Relaxed surfaces of Zr2LiSb3 (P-4m2)

Miller indices refer to the conventional cell with roughly a = 4.0 Å, c = 8.8 Å. A slab's termination, or an adsorbate's site, needn't be the most stable one. Unless it was free, the lattice is the bulk crystal's, which may come from another functional.

A (001) slab (2 Li, 6 Sb and 4 Zr atoms), relaxed in r2SCAN+rVV10:
12
Lattice="4.0009 0 0 0 4.0009 0 0 0 29.771" pbc="T T F"
Sb 0 2 7.592
Zr 2 0 8.301
Li 0 0 10.567
Sb 2 2 10.638
Zr 0 2 12.942
Sb 2 0 13.747
Sb 0 2 16.024
Zr 2 0 16.829
Sb 2 2 19.133
Li 0 0 19.204
Zr 0 2 21.47
Sb 2 0 22.179

A (111) slab (5 Li, 15 Sb and 10 Zr atoms), relaxed in r2SCAN+rVV10:
30
Lattice="5.6581 0 0 2.8291 8.9839 0 0 0 26.9609" pbc="T T F"
Sb 4.157 2.27 7.341
Li 5.714 7.966 7.788
Sb 2.817 8.691 7.792
Zr 1.36 2.382 7.968
Sb 7.248 5.241 8.315
Zr 4.428 4.852 8.79
Zr 4.188 0.918 10.124
Li 2.864 7.183 10.284
Sb 1.388 1.754 10.63
Sb 5.636 7.222 10.682
Sb 4.25 3.728 11.284
Zr 7.11 4.638 11.386
Zr 4.166 8.928 12.823
Sb 4.176 0.69 13.103
Sb 2.794 6.311 13.481
Li 5.62 6.311 13.48
Sb 1.347 2.948 13.858
Zr 4.165 3.694 14.138
Zr 7.109 7.985 15.575
Sb 4.249 8.895 15.677
Sb 4.216 1.885 16.332
Sb 5.636 5.401 16.278
Li 2.864 5.439 16.676
Zr 1.357 2.721 16.837
Zr 4.427 7.771 18.172
Sb 7.246 7.382 18.645
Zr 4.186 1.257 18.995
Sb 2.814 3.932 19.168
Li 5.71 4.657 19.173
Sb 1.326 1.369 19.62

A (110) slab (10 Li, 30 Sb and 20 Zr atoms), relaxed in r2SCAN+rVV10:
60
Lattice="5.6581 0 0 0 17.0538 0 0 0 29.1453" pbc="T T F"
Li 0 0 7.652
Sb 2.829 0 7.8
Sb 4.443 2.569 8.641
Sb 1.728 5.551 8.559
Sb 3.93 11.503 8.559
Sb 1.215 14.485 8.641
Zr 4.55 5.449 9.044
Zr 1.108 11.604 9.044
Li 2.829 8.527 9.15
Zr 1.598 2.493 9.153
Zr 4.06 14.56 9.153
Sb 0 8.527 9.94
Li 2.829 0 10.519
Sb 0 0 10.63
Zr 1.61 6.232 11.514
Zr 4.048 10.822 11.514
Zr 4.326 2.326 11.839
Sb 4.428 5.377 11.767
Sb 1.23 11.677 11.767
Zr 1.332 14.728 11.839
Sb 1.518 3.144 11.885
Sb 4.14 13.909 11.885
Li 0 8.527 12.81
Sb 2.829 8.527 12.949
Sb 2.829 0 13.31
Li 0 0 13.431
Sb 1.518 5.438 14.434
Sb 4.14 11.616 14.434
Zr 4.333 6.223 14.488
Zr 1.325 10.83 14.488
Zr 1.504 2.304 14.658
Sb 4.347 3.089 14.711
Sb 1.311 13.965 14.711
Zr 4.154 14.75 14.658
Li 2.829 8.527 15.714
Sb 0 8.527 15.835
Sb 0 0 16.196
Li 2.829 0 16.336
Sb 4.348 5.383 17.26
Zr 1.497 6.201 17.307
Zr 4.161 10.853 17.307
Sb 1.311 11.671 17.26
Sb 1.599 3.15 17.378
Sb 4.059 13.903 17.378
Zr 4.44 2.295 17.631
Zr 1.219 14.758 17.631
Sb 2.829 8.527 18.515
Li 0 8.527 18.626
Sb 2.829 0 19.205
Li 0 0 19.996
Zr 4.427 6.034 19.993
Zr 1.231 11.02 19.993
Zr 1.721 3.078 20.101
Zr 3.938 13.976 20.101
Sb 1.614 5.958 20.505
Sb 4.044 11.096 20.505
Sb 4.557 2.976 20.586
Sb 1.101 14.078 20.586
Sb 0 8.527 21.346
Li 2.829 8.527 21.493

A (112) slab (10 Li, 30 Sb and 20 Zr atoms), relaxed in r2SCAN+rVV10:
60
Lattice="5.6581 0 0 0 20.4668 0 0 0 26.7865" pbc="T T F"
Sb 2.601 0.866 7.337
Li 5.447 0.233 7.391
Sb 1.203 3.442 7.693
Sb 1.331 13.519 7.765
Zr 4.056 3.281 8.3
Zr 4.148 13.639 8.257
Sb 4.202 16.17 9.339
Li 3.015 18.826 9.279
Sb 4.276 5.889 9.386
Li 3.158 8.534 9.403
Zr 1.382 15.912 9.722
Zr 1.471 5.712 9.814
Sb 0.222 19.001 9.771
Sb 0.375 8.724 9.859
Zr 1.391 1.287 10.003
Zr 1.289 11.591 10.101
Sb 4.119 11.927 10.368
Sb 4.243 1.878 10.641
Sb 1.426 3.745 11.826
Sb 1.363 14.014 11.827
Zr 4.183 14.587 11.991
Li 0.004 17.265 12.035
Zr 4.261 4.466 12.149
Li 0.094 7.107 12.172
Sb 2.864 7.105 12.249
Zr 4.297 9.758 12.201
Sb 2.818 17.296 12.156
Zr 4.277 19.967 12.211
Sb 1.43 0.28 12.786
Sb 1.411 10.555 12.853
Sb 4.24 12.324 13.933
Sb 4.259 2.133 14
Sb 0.035 15.774 14.537
Zr 1.447 2.912 14.576
Sb 5.647 5.583 14.63
Zr 1.468 13.121 14.585
Li 2.923 15.772 14.615
Zr 1.432 18.414 14.637
Li 2.833 5.614 14.751
Zr 1.354 8.292 14.795
Sb 4.192 8.865 14.959
Sb 4.255 19.134 14.96
Sb 1.414 0.534 16.146
Sb 1.29 10.952 16.418
Zr 4.118 11.288 16.685
Zr 4.22 1.126 16.783
Sb 3.204 14.155 16.928
Sb 3.051 3.878 17.016
Zr 4.3 17.167 16.972
Zr 4.211 6.967 17.065
Sb 1.373 6.709 17.447
Li 0.329 14.345 17.383
Sb 1.447 16.99 17.4
Li 0.186 4.053 17.508
Zr 1.319 9.24 18.53
Zr 1.227 19.598 18.486
Sb 4.16 9.36 19.022
Sb 4.032 19.437 19.094
Sb 5.43 1.546 19.449
Li 2.618 2.179 19.395
